Relaxed structures from a DFT study of Al(CH3)2 adsorbed on Al-terminated θ-CuAl2(001) precovered with 2.2 acac per nm²

They can include metastable forms and reference structures, such as a clean host or a free molecule. Learned potentials proposed many of the starting structures, and made any amorphous part.

A slab (Al81C22Cu30H34O8), relaxed in rev-vdW-DF2 with the first 60 atoms held:
175
Lattice="13.5152 0 0 0 13.5152 0 0 0 25" pbc="T T F"
Al 2.275 0.068 6
Al 5.474 0.428 6
Al 13.447 2.275 6
Al 3.131 2.635 6
Al 7.681 2.771 6
Al 10.88 3.131 6
Al 5.338 4.978 6
Al 8.537 5.338 6
Al 13.087 5.474 6
Al 2.771 5.834 6
Al 10.744 7.681 6
Al 0.428 8.041 6
Al 4.978 8.177 6
Al 8.177 8.537 6
Al 2.635 10.384 6
Al 5.834 10.744 6
Al 10.384 10.88 6
Al 0.068 11.24 6
Al 8.041 13.087 6
Al 11.24 13.447 6
Cu 0 0 7.218
Cu 9.461 1.352 7.218
Cu 5.406 2.703 7.218
Cu 1.352 4.055 7.218
Cu 10.812 5.406 7.218
Cu 6.758 6.758 7.218
Cu 2.703 8.109 7.218
Cu 12.164 9.461 7.218
Cu 8.109 10.812 7.218
Cu 4.055 12.164 7.218
Al 3.987 0.924 8.435
Al 7.186 1.284 8.435
Al 11.736 1.419 8.435
Al 1.419 1.779 8.435
Al 9.393 3.627 8.435
Al 12.591 3.987 8.435
Al 3.627 4.122 8.435
Al 6.826 4.482 8.435
Al 1.284 6.33 8.435
Al 4.482 6.69 8.435
Al 9.033 6.826 8.435
Al 12.232 7.186 8.435
Al 6.69 9.033 8.435
Al 9.889 9.393 8.435
Al 0.924 9.529 8.435
Al 4.122 9.889 8.435
Al 12.096 11.736 8.435
Al 1.779 12.096 8.435
Al 6.33 12.232 8.435
Al 9.529 12.591 8.435
Cu 0 0 9.653
Cu 9.461 1.352 9.653
Cu 5.406 2.703 9.653
Cu 1.352 4.055 9.653
Cu 10.812 5.406 9.653
Cu 6.758 6.758 9.653
Cu 2.703 8.109 9.653
Cu 12.164 9.461 9.653
Cu 8.109 10.812 9.653
Cu 4.055 12.164 9.653
Al 8.51 5.273 10.682
Al 0.399 8 10.729
Al 11.19 13.345 10.694
Al 2.264 0.088 10.758
Al 5.473 0.413 10.773
Al 3.092 2.617 10.764
Al 10.929 3.104 10.836
Al 2.786 5.834 10.841
Al 4.976 8.195 10.838
Al 5.815 10.741 10.849
Al 0.089 11.208 10.844
Al 13.485 2.261 10.927
Al 7.618 2.743 10.852
Al 5.325 4.992 10.884
Al 13.064 5.444 10.888
Al 10.75 7.667 10.919
Al 8.188 8.523 10.873
Al 2.621 10.373 10.858
Al 10.317 10.794 10.906
Al 8.041 13.07 10.909
Cu 5.314 2.758 12.099
Cu 1.31 4.05 12.147
Cu 10.844 5.369 12.124
Cu 6.737 6.725 12.058
Cu 2.707 8.106 12.127
Cu 12.104 9.464 12.143
Cu 4.017 12.182 12.059
Cu 0.017 13.488 12.101
Cu 9.409 1.385 12.184
Cu 8.066 10.779 12.286
Al 9.14 3.803 12.936
Al 3.773 0.984 13.008
Al 6.805 1.057 13.02
Al 11.7 1.34 12.986
Al 3.543 4.18 13.05
Al 1.083 6.455 13.017
Al 8.941 6.699 13.017
Al 11.893 11.851 12.955
Al 6.477 9 13.118
Al 0.799 9.362 13.131
Al 1.815 12.22 13.146
Al 4.541 6.963 13.302
Al 3.945 9.993 13.272
Al 1.304 1.778 13.419
Al 12.612 4.184 13.414
Al 6.671 4.52 13.381
Al 12.105 7.257 13.41
Al 6.099 11.929 13.418
Al 9.423 12.636 13.354
Al 9.907 9.559 13.465
O 1.479 10.724 14.24
O 12.281 2.537 14.293
O 4.203 5.435 14.309
O 9.561 7.886 14.293
Al 8.805 1.403 14.63
O 5.526 7.931 14.599
O 13.21 5.039 14.889
C 0.02 2.054 15.03
C 5.462 4.932 15.03
C 10.811 7.386 15.033
O 10.386 10.338 15.012
C 2.832 10.4 14.954
H 10.052 5.335 15.137
O 5.534 11.66 15.113
H 12.753 0.014 15.177
H 4.591 2.944 15.272
H 2.162 8.367 15.413
H 9.123 11.914 15.426
C 9.076 13.015 15.516
C 6.134 7.325 15.69
C 3.214 11.649 15.669
C 13.133 0.822 15.825
C 10.393 6.146 15.801
C 4.472 12.17 15.757
C 0.555 3.094 15.945
C 5.021 3.755 15.884
C 0.41 4.436 15.871
C 6.073 5.991 15.876
C 2.524 9.274 15.927
C 11.16 9.739 15.946
H 5.263 0.63 15.987
C 11.351 8.401 15.969
H 7.661 8.794 16.031
H 8.148 13.187 16.092
H 9.949 13.262 16.145
C 9.109 2.552 16.219
H 8.582 3.516 16.157
H 10.185 2.765 16.33
H 1.771 6.039 16.285
H 2.447 12.098 16.317
H 0.496 0.423 16.358
H 5.888 3.334 16.417
H 11.246 5.753 16.372
H 12.446 11.397 16.378
H 9.575 6.39 16.503
H 3.445 9.002 16.467
H 12.36 1.071 16.575
H 4.267 4.066 16.631
C 6.837 8.298 16.578
C 4.788 13.366 16.608
H 11.999 7.992 16.748
H 1.763 9.583 16.668
H 1.16 2.7 16.767
C 1.046 5.401 16.823
H 6.582 5.611 16.768
H 6.148 9.092 16.91
C 11.792 10.688 16.916
H 3.892 0.268 17.087
H 8.77 2.026 17.128
H 0.291 6.074 17.261
H 11.026 11.285 17.437
H 5.517 13.09 17.388
H 7.265 7.799 17.456
H 1.575 4.882 17.633
H 12.395 10.155 17.664

A slab (Al81C22Cu30H34O8), relaxed in rev-vdW-DF2 with the first 60 atoms held:
175
Lattice="13.5152 0 0 0 13.5152 0 0 0 25" pbc="T T F"
Al 2.275 0.068 6
Al 5.474 0.428 6
Al 13.447 2.275 6
Al 3.131 2.635 6
Al 7.681 2.771 6
Al 10.88 3.131 6
Al 5.338 4.978 6
Al 8.537 5.338 6
Al 13.087 5.474 6
Al 2.771 5.834 6
Al 10.744 7.681 6
Al 0.428 8.041 6
Al 4.978 8.177 6
Al 8.177 8.537 6
Al 2.635 10.384 6
Al 5.834 10.744 6
Al 10.384 10.88 6
Al 0.068 11.24 6
Al 8.041 13.087 6
Al 11.24 13.447 6
Cu 0 0 7.218
Cu 9.461 1.352 7.218
Cu 5.406 2.703 7.218
Cu 1.352 4.055 7.218
Cu 10.812 5.406 7.218
Cu 6.758 6.758 7.218
Cu 2.703 8.109 7.218
Cu 12.164 9.461 7.218
Cu 8.109 10.812 7.218
Cu 4.055 12.164 7.218
Al 3.987 0.924 8.435
Al 7.186 1.284 8.435
Al 11.736 1.419 8.435
Al 1.419 1.779 8.435
Al 9.393 3.627 8.435
Al 12.591 3.987 8.435
Al 3.627 4.122 8.435
Al 6.826 4.482 8.435
Al 1.284 6.33 8.435
Al 4.482 6.69 8.435
Al 9.033 6.826 8.435
Al 12.232 7.186 8.435
Al 6.69 9.033 8.435
Al 9.889 9.393 8.435
Al 0.924 9.529 8.435
Al 4.122 9.889 8.435
Al 12.096 11.736 8.435
Al 1.779 12.096 8.435
Al 6.33 12.232 8.435
Al 9.529 12.591 8.435
Cu 0 0 9.653
Cu 9.461 1.352 9.653
Cu 5.406 2.703 9.653
Cu 1.352 4.055 9.653
Cu 10.812 5.406 9.653
Cu 6.758 6.758 9.653
Cu 2.703 8.109 9.653
Cu 12.164 9.461 9.653
Cu 8.109 10.812 9.653
Cu 4.055 12.164 9.653
Al 2.301 0.138 10.72
Al 0.418 7.969 10.738
Al 0.205 11.215 10.735
Al 5.515 0.415 10.802
Al 7.7 2.745 10.804
Al 8.537 5.296 10.775
Al 13.061 5.419 10.82
Al 2.793 5.844 10.776
Al 10.652 7.738 10.78
Al 4.996 8.167 10.823
Al 10.378 10.94 10.818
Al 8.081 13.081 10.845
Al 13.416 2.295 10.886
Al 3.119 2.676 10.857
Al 10.883 3.111 10.89
Al 5.359 5.004 10.851
Al 8.109 8.589 10.879
Al 2.767 10.348 10.945
Al 5.78 10.731 10.902
Al 11.264 13.483 10.949
Cu 0.009 0.029 12.062
Cu 5.38 2.77 12.137
Cu 10.794 5.448 12.126
Cu 6.8 6.728 12.099
Cu 12.116 9.514 12.131
Cu 7.972 10.848 12.107
Cu 4.033 12.209 12.06
Cu 9.496 1.246 12.188
Cu 1.309 4.051 12.177
Cu 2.792 8.128 12.184
Al 3.814 1.019 13.032
Al 7.07 1.249 13.045
Al 3.678 4.45 12.961
Al 7.169 4.372 13.034
Al 9.065 6.962 13.01
Al 12.304 7.278 12.996
Al 0.955 9.609 12.951
Al 12.312 11.76 13.038
Al 1.321 6.415 13.056
Al 1.879 12.396 13.155
Al 1.269 1.788 13.251
Al 9.663 3.478 13.309
Al 6.697 8.992 13.284
Al 9.894 9.843 13.281
Al 6.174 12.244 13.279
Al 12.778 4.678 13.476
Al 4.778 7.045 13.462
Al 4.191 10.032 13.568
Al 8.888 12.695 13.581
Al 11.678 1.262 13.778
O 1.511 10.9 14.219
O 9.243 8.387 14.258
O 10.052 11.397 14.329
O 10.997 2.88 14.531
O 13.421 1.657 14.587
O 5.374 11.433 14.775
C 11.369 11.886 14.827
C 7.837 8.569 14.939
C 2.771 10.461 15.012
C 11.886 3.925 15.187
H 10.275 5.405 15.223
O 5.348 6.506 15.31
O 8.838 13.501 15.276
H 1.856 8.518 15.371
C 11.204 13.3 15.391
Al 3.966 5.17 15.529
H 11.927 9.909 15.549
H 8.131 10.672 15.533
H 5.413 2.947 15.645
C 7.642 7.299 15.691
C 4.559 12.036 15.686
H 3.68 2.663 15.828
C 3.267 11.631 15.784
C 9.96 0.272 15.86
H 5.58 0.399 15.867
C 0.043 2.21 15.857
C 10.981 4.91 15.909
C 6.587 6.485 15.933
C 2.289 9.36 15.936
C 11.832 10.942 15.926
C 7.962 9.682 15.974
H 12.036 0.035 16.061
C 4.501 3.344 16.116
C 12.822 3.293 16.148
H 1.722 6.483 16.095
H 1.974 1.366 16.253
H 8.505 7.069 16.333
H 12.825 11.247 16.292
H 11.591 5.699 16.377
H 6.749 4.414 16.54
H 3.137 8.96 16.515
H 7.016 9.727 16.535
C 5.196 13.104 16.511
C 2.472 5.875 16.622
H 1.527 9.729 16.648
H 2.633 12.076 16.563
C 0.995 1.488 16.749
H 9.203 2.073 16.732
H 10.398 4.404 16.7
H 8.781 9.472 16.688
H 11.123 10.944 16.775
H 0.633 0.47 16.977
C 9.856 1.231 17.006
H 1.941 5.004 17.045
C 6.721 5.42 16.985
H 12.926 3.747 17.138
H 6.065 12.697 17.053
H 4.485 0.017 17.229
H 4.61 3.281 17.214
H 10.837 1.607 17.322
H 2.841 6.48 17.469
H 7.642 5.569 17.561
H 1.141 2.031 17.692
H 5.872 5.448 17.687
H 9.381 0.705 17.852

A slab (Al81C22Cu30H34O8), relaxed in rev-vdW-DF2 with the first 60 atoms held:
175
Lattice="13.5152 0 0 0 13.5152 0 0 0 25" pbc="T T F"
Al 2.275 0.068 6
Al 5.474 0.428 6
Al 13.447 2.275 6
Al 3.131 2.635 6
Al 7.681 2.771 6
Al 10.88 3.131 6
Al 5.338 4.978 6
Al 8.537 5.338 6
Al 13.087 5.474 6
Al 2.771 5.834 6
Al 10.744 7.681 6
Al 0.428 8.041 6
Al 4.978 8.177 6
Al 8.177 8.537 6
Al 2.635 10.384 6
Al 5.834 10.744 6
Al 10.384 10.88 6
Al 0.068 11.24 6
Al 8.041 13.087 6
Al 11.24 13.447 6
Cu 0 0 7.218
Cu 9.461 1.352 7.218
Cu 5.406 2.703 7.218
Cu 1.352 4.055 7.218
Cu 10.812 5.406 7.218
Cu 6.758 6.758 7.218
Cu 2.703 8.109 7.218
Cu 12.164 9.461 7.218
Cu 8.109 10.812 7.218
Cu 4.055 12.164 7.218
Al 3.987 0.924 8.435
Al 7.186 1.284 8.435
Al 11.736 1.419 8.435
Al 1.419 1.779 8.435
Al 9.393 3.627 8.435
Al 12.591 3.987 8.435
Al 3.627 4.122 8.435
Al 6.826 4.482 8.435
Al 1.284 6.33 8.435
Al 4.482 6.69 8.435
Al 9.033 6.826 8.435
Al 12.232 7.186 8.435
Al 6.69 9.033 8.435
Al 9.889 9.393 8.435
Al 0.924 9.529 8.435
Al 4.122 9.889 8.435
Al 12.096 11.736 8.435
Al 1.779 12.096 8.435
Al 6.33 12.232 8.435
Al 9.529 12.591 8.435
Cu 0 0 9.653
Cu 9.461 1.352 9.653
Cu 5.406 2.703 9.653
Cu 1.352 4.055 9.653
Cu 10.812 5.406 9.653
Cu 6.758 6.758 9.653
Cu 2.703 8.109 9.653
Cu 12.164 9.461 9.653
Cu 8.109 10.812 9.653
Cu 4.055 12.164 9.653
Al 8.51 5.273 10.681
Al 0.399 8 10.729
Al 11.19 13.345 10.693
Al 2.264 0.089 10.757
Al 5.473 0.413 10.776
Al 3.092 2.618 10.765
Al 10.929 3.104 10.836
Al 2.786 5.834 10.841
Al 4.976 8.196 10.838
Al 0.089 11.208 10.844
Al 13.485 2.261 10.927
Al 7.618 2.743 10.851
Al 5.325 4.992 10.883
Al 13.064 5.444 10.888
Al 10.751 7.667 10.92
Al 8.189 8.522 10.871
Al 2.621 10.374 10.857
Al 5.815 10.741 10.852
Al 10.317 10.794 10.906
Al 8.041 13.07 10.911
Cu 5.313 2.759 12.099
Cu 1.309 4.051 12.148
Cu 10.844 5.369 12.124
Cu 6.738 6.725 12.058
Cu 2.707 8.107 12.126
Cu 12.103 9.464 12.145
Cu 4.016 12.183 12.058
Cu 0.017 13.487 12.1
Cu 9.409 1.385 12.184
Cu 8.066 10.78 12.285
Al 9.14 3.803 12.935
Al 3.774 0.983 13.009
Al 6.809 1.065 13.023
Al 11.7 1.337 12.987
Al 3.542 4.183 13.05
Al 1.083 6.456 13.015
Al 8.941 6.7 13.016
Al 11.892 11.852 12.955
Al 6.481 8.999 13.117
Al 0.8 9.364 13.13
Al 1.815 12.222 13.145
Al 4.541 6.965 13.302
Al 3.947 9.995 13.27
Al 1.304 1.777 13.419
Al 12.611 4.182 13.414
Al 6.671 4.52 13.381
Al 12.105 7.256 13.413
Al 6.102 11.939 13.413
Al 9.423 12.635 13.355
Al 9.906 9.56 13.466
O 1.482 10.725 14.24
O 12.28 2.534 14.293
O 4.204 5.437 14.309
O 9.56 7.886 14.293
Al 8.812 1.405 14.631
O 5.528 7.934 14.598
O 13.2 5.036 14.892
C 0.019 2.052 15.03
C 5.463 4.934 15.029
C 10.809 7.387 15.034
O 10.382 10.339 15.014
C 2.835 10.399 14.953
H 10.052 5.335 15.135
O 5.537 11.655 15.105
H 12.753 0.012 15.179
H 4.592 2.946 15.272
H 2.163 8.366 15.408
H 9.107 11.914 15.426
C 9.072 13.015 15.518
C 6.136 7.327 15.688
C 3.219 11.647 15.67
C 13.134 0.821 15.826
C 10.39 6.146 15.8
C 4.477 12.166 15.755
C 0.555 3.093 15.944
C 5.021 3.758 15.884
C 0.406 4.435 15.87
C 6.075 5.993 15.875
C 2.527 9.273 15.925
H 5.272 0.625 15.984
C 11.345 8.402 15.973
H 7.663 8.796 16.028
C 11.152 9.739 15.951
H 8.145 13.195 16.093
H 9.946 13.254 16.146
C 9.122 2.553 16.219
H 8.602 3.52 16.156
H 10.2 2.759 16.332
H 1.768 6.038 16.279
H 2.454 12.095 16.32
H 0.497 0.422 16.359
H 5.889 3.338 16.417
H 11.242 5.753 16.373
H 12.43 11.401 16.393
H 9.57 6.389 16.5
H 3.447 8.998 16.463
H 12.36 1.07 16.576
H 4.267 4.069 16.631
C 6.84 8.3 16.576
C 4.798 13.36 16.606
H 1.766 9.58 16.666
H 1.166 2.7 16.762
C 1.045 5.4 16.82
H 6.584 5.613 16.766
H 11.989 7.991 16.755
H 6.151 9.093 16.91
C 11.777 10.687 16.927
H 3.905 0.263 17.088
H 8.779 2.03 17.128
H 0.291 6.074 17.259
H 11.007 11.28 17.446
H 5.53 13.083 17.382
H 7.27 7.8 17.453
H 1.575 4.883 17.63
H 12.379 10.155 17.675

A slab (Al81C22Cu30H34O8), relaxed in rev-vdW-DF2 with the first 60 atoms held:
175
Lattice="13.5152 0 0 0 13.5152 0 0 0 25" pbc="T T F"
Al 2.275 0.068 6
Al 5.474 0.428 6
Al 13.447 2.275 6
Al 3.131 2.635 6
Al 7.681 2.771 6
Al 10.88 3.131 6
Al 5.338 4.978 6
Al 8.537 5.338 6
Al 13.087 5.474 6
Al 2.771 5.834 6
Al 10.744 7.681 6
Al 0.428 8.041 6
Al 4.978 8.177 6
Al 8.177 8.537 6
Al 2.635 10.384 6
Al 5.834 10.744 6
Al 10.384 10.88 6
Al 0.068 11.24 6
Al 8.041 13.087 6
Al 11.24 13.447 6
Cu 0 0 7.218
Cu 9.461 1.352 7.218
Cu 5.406 2.703 7.218
Cu 1.352 4.055 7.218
Cu 10.812 5.406 7.218
Cu 6.758 6.758 7.218
Cu 2.703 8.109 7.218
Cu 12.164 9.461 7.218
Cu 8.109 10.812 7.218
Cu 4.055 12.164 7.218
Al 3.987 0.924 8.435
Al 7.186 1.284 8.435
Al 11.736 1.419 8.435
Al 1.419 1.779 8.435
Al 9.393 3.627 8.435
Al 12.591 3.987 8.435
Al 3.627 4.122 8.435
Al 6.826 4.482 8.435
Al 1.284 6.33 8.435
Al 4.482 6.69 8.435
Al 9.033 6.826 8.435
Al 12.232 7.186 8.435
Al 6.69 9.033 8.435
Al 9.889 9.393 8.435
Al 0.924 9.529 8.435
Al 4.122 9.889 8.435
Al 12.096 11.736 8.435
Al 1.779 12.096 8.435
Al 6.33 12.232 8.435
Al 9.529 12.591 8.435
Cu 0 0 9.653
Cu 9.461 1.352 9.653
Cu 5.406 2.703 9.653
Cu 1.352 4.055 9.653
Cu 10.812 5.406 9.653
Cu 6.758 6.758 9.653
Cu 2.703 8.109 9.653
Cu 12.164 9.461 9.653
Cu 8.109 10.812 9.653
Cu 4.055 12.164 9.653
Al 3.105 2.622 10.74
Al 8.499 5.286 10.684
Al 0.406 7.992 10.713
Al 11.204 13.361 10.688
Al 2.27 0.099 10.757
Al 5.476 0.419 10.766
Al 10.93 3.114 10.844
Al 4.945 8.19 10.817
Al 8.235 8.507 10.807
Al 5.802 10.753 10.806
Al 0.123 11.195 10.829
Al 13.479 2.257 10.92
Al 7.618 2.751 10.858
Al 5.327 4.976 10.901
Al 13.059 5.444 10.88
Al 2.786 5.812 10.858
Al 10.773 7.664 10.92
Al 10.344 10.818 10.874
Al 8.052 13.088 10.886
Al 2.7 10.343 10.963
Cu 5.351 2.731 12.114
Cu 1.29 4.05 12.138
Cu 10.836 5.383 12.128
Cu 6.669 6.753 12.119
Cu 2.703 8.105 12.129
Cu 12.094 9.473 12.134
Cu 4.023 12.184 12.072
Cu 0.044 13.485 12.1
Cu 9.412 1.413 12.187
Cu 8.131 10.844 12.221
Al 9.11 3.837 12.937
Al 6.53 9.095 12.868
Al 11.914 11.856 12.942
Al 3.775 0.971 13.013
Al 6.799 0.963 13.048
Al 11.712 1.329 12.984
Al 1.07 6.452 13.008
Al 8.923 6.742 12.998
Al 3.492 3.99 13.097
Al 0.78 9.308 13.125
Al 1.809 12.1 13.08
Al 4.421 6.854 13.298
Al 9.453 12.673 13.348
Al 1.305 1.785 13.411
Al 12.601 4.184 13.415
Al 6.64 4.563 13.427
Al 12.09 7.272 13.42
Al 6.072 11.86 13.392
Al 9.9 9.589 13.458
Al 4.16 9.638 14.03
O 1.399 10.682 14.24
O 12.283 2.53 14.291
O 4.103 5.28 14.291
O 9.539 7.918 14.284
Al 8.827 1.446 14.619
O 13.191 5.038 14.895
O 4.547 7.878 14.879
C 0.024 2.052 15.026
C 10.782 7.414 15.032
O 10.382 10.367 15.003
O 5.181 11.172 14.962
C 5.369 4.941 15.057
H 10.02 5.363 15.115
H 12.771 0.007 15.177
C 2.56 10.282 15.153
H 4.784 2.855 15.337
H 9.165 11.961 15.429
C 9.132 13.063 15.519
H 1.588 8.375 15.601
H 5.401 0.228 15.79
C 13.144 0.819 15.823
C 10.355 6.168 15.788
C 5.447 7.405 15.829
C 4.33 11.887 15.776
C 0.565 3.094 15.933
C 5.055 3.739 15.939
C 0.412 4.436 15.862
C 5.797 6.101 15.882
C 3.035 11.505 15.858
C 11.299 8.422 15.989
C 11.111 9.759 15.967
H 6.59 9.197 16.143
C 1.966 9.273 16.125
H 8.225 13.251 16.124
H 10.023 13.305 16.123
C 9.117 2.591 16.215
H 8.587 3.552 16.156
H 1.813 6.013 16.245
H 10.192 2.808 16.328
H 0.509 0.428 16.358
H 11.201 5.769 16.365
H 5.943 3.472 16.533
H 9.53 6.412 16.484
H 12.366 11.422 16.474
H 2.366 12.037 16.547
C 4.951 13.03 16.504
H 12.367 1.065 16.572
H 4.224 3.964 16.633
H 1.188 2.704 16.743
H 6.532 5.84 16.65
C 6.005 8.463 16.724
H 1.128 9.716 16.693
C 1.074 5.402 16.796
H 11.913 8.005 16.792
H 2.731 8.93 16.837
C 11.696 10.7 16.975
H 4.208 0.045 17.115
H 8.78 2.061 17.122
H 0.336 6.098 17.226
H 5.197 9.022 17.226
H 5.766 12.671 17.155
H 6.658 8.025 17.489
H 10.904 11.286 17.469
H 1.595 4.884 17.612
H 12.267 10.162 17.742

A slab (Al80C20Cu30H28O8), relaxed in rev-vdW-DF2 with the first 60 atoms held:
166
Lattice="13.5152 0 0 0 13.5152 0 0 0 25" pbc="T T F"
Al 2.275 0.068 6
Al 5.474 0.428 6
Al 13.447 2.275 6
Al 3.131 2.635 6
Al 7.681 2.771 6
Al 10.88 3.131 6
Al 5.338 4.978 6
Al 8.537 5.338 6
Al 13.087 5.474 6
Al 2.771 5.834 6
Al 10.744 7.681 6
Al 0.428 8.041 6
Al 4.978 8.177 6
Al 8.177 8.537 6
Al 2.635 10.384 6
Al 5.834 10.744 6
Al 10.384 10.88 6
Al 0.068 11.24 6
Al 8.041 13.087 6
Al 11.24 13.447 6
Cu 0 0 7.218
Cu 9.461 1.352 7.218
Cu 5.406 2.703 7.218
Cu 1.352 4.055 7.218
Cu 10.812 5.406 7.218
Cu 6.758 6.758 7.218
Cu 2.703 8.109 7.218
Cu 12.164 9.461 7.218
Cu 8.109 10.812 7.218
Cu 4.055 12.164 7.218
Al 3.987 0.924 8.435
Al 7.186 1.284 8.435
Al 11.736 1.419 8.435
Al 1.419 1.779 8.435
Al 9.393 3.627 8.435
Al 12.591 3.987 8.435
Al 3.627 4.122 8.435
Al 6.826 4.482 8.435
Al 1.284 6.33 8.435
Al 4.482 6.69 8.435
Al 9.033 6.826 8.435
Al 12.232 7.186 8.435
Al 6.69 9.033 8.435
Al 9.889 9.393 8.435
Al 0.924 9.529 8.435
Al 4.122 9.889 8.435
Al 12.096 11.736 8.435
Al 1.779 12.096 8.435
Al 6.33 12.232 8.435
Al 9.529 12.591 8.435
Cu 0 0 9.653
Cu 9.461 1.352 9.653
Cu 5.406 2.703 9.653
Cu 1.352 4.055 9.653
Cu 10.812 5.406 9.653
Cu 6.758 6.758 9.653
Cu 2.703 8.109 9.653
Cu 12.164 9.461 9.653
Cu 8.109 10.812 9.653
Cu 4.055 12.164 9.653
Al 2.302 0.143 10.726
Al 0.424 7.956 10.736
Al 0.202 11.212 10.735
Al 5.519 0.415 10.807
Al 7.705 2.746 10.809
Al 8.534 5.301 10.77
Al 13.06 5.417 10.823
Al 2.791 5.828 10.79
Al 10.629 7.738 10.796
Al 10.373 10.937 10.825
Al 8.088 13.078 10.848
Al 13.408 2.292 10.883
Al 3.126 2.692 10.852
Al 10.875 3.117 10.89
Al 5.339 4.996 10.87
Al 4.991 8.156 10.91
Al 8.072 8.594 10.912
Al 2.765 10.353 10.936
Al 5.783 10.735 10.889
Al 11.264 13.482 10.952
Cu 0.013 0.021 12.066
Cu 5.393 2.76 12.147
Cu 10.791 5.463 12.132
Cu 6.768 6.718 12.089
Cu 12.103 9.505 12.129
Cu 7.964 10.844 12.117
Cu 4.032 12.22 12.056
Cu 9.501 1.246 12.19
Cu 1.298 4.041 12.169
Cu 2.772 8.136 12.166
Al 3.814 1.022 13.034
Al 7.089 1.248 13.05
Al 7.162 4.382 13.036
Al 12.36 7.274 12.978
Al 0.939 9.589 12.95
Al 12.299 11.752 13.029
Al 3.643 4.31 13.075
Al 1.415 6.369 13.12
Al 9.015 6.915 13.053
Al 1.875 12.358 13.15
Al 1.276 1.785 13.239
Al 9.661 3.483 13.309
Al 9.877 9.822 13.292
Al 6.171 12.248 13.289
Al 4.581 6.796 13.402
Al 6.636 8.955 13.35
Al 12.787 4.693 13.483
Al 4.201 10.079 13.529
Al 8.89 12.68 13.586
Al 11.687 1.262 13.78
O 1.509 10.858 14.22
O 9.25 8.354 14.264
O 10.048 11.381 14.341
O 11.004 2.881 14.525
O 13.438 1.669 14.581
O 5.371 11.501 14.805
C 11.371 11.876 14.824
O 5.267 7.168 15.041
C 7.862 8.512 14.961
C 2.787 10.437 15
C 11.887 3.928 15.184
H 10.272 5.401 15.222
O 8.849 13.499 15.277
H 1.946 8.45 15.355
C 11.214 13.293 15.386
H 11.939 9.902 15.543
C 7.573 7.188 15.583
C 6.333 6.628 15.657
H 8.211 10.574 15.652
C 4.517 12.08 15.688
C 0.069 2.233 15.845
H 5.612 4.611 15.775
C 3.242 11.622 15.776
C 9.972 0.268 15.858
H 5.426 0.501 15.85
C 10.976 4.906 15.908
C 2.351 9.308 15.918
C 11.847 10.934 15.92
C 8.001 9.57 16.045
H 12.049 0.024 16.055
C 12.832 3.304 16.141
H 2.058 1.531 16.218
H 8.368 6.738 16.195
H 12.843 11.241 16.276
C 6.049 5.379 16.438
H 11.581 5.697 16.381
H 3.223 8.939 16.482
H 2.58 12.05 16.541
C 5.088 13.193 16.505
H 1.583 9.647 16.638
H 7.045 9.618 16.591
C 1.071 1.555 16.715
H 9.226 2.073 16.73
H 10.392 4.396 16.696
H 8.798 9.301 16.764
H 11.146 10.936 16.776
H 0.791 0.504 16.902
H 6.957 4.975 16.906
C 9.873 1.227 17.005
H 12.94 3.762 17.128
H 5.978 12.845 17.053
H 4.35 0.069 17.219
H 5.298 5.586 17.218
H 10.856 1.596 17.322
H 1.171 2.074 17.678
H 9.394 0.703 17.85
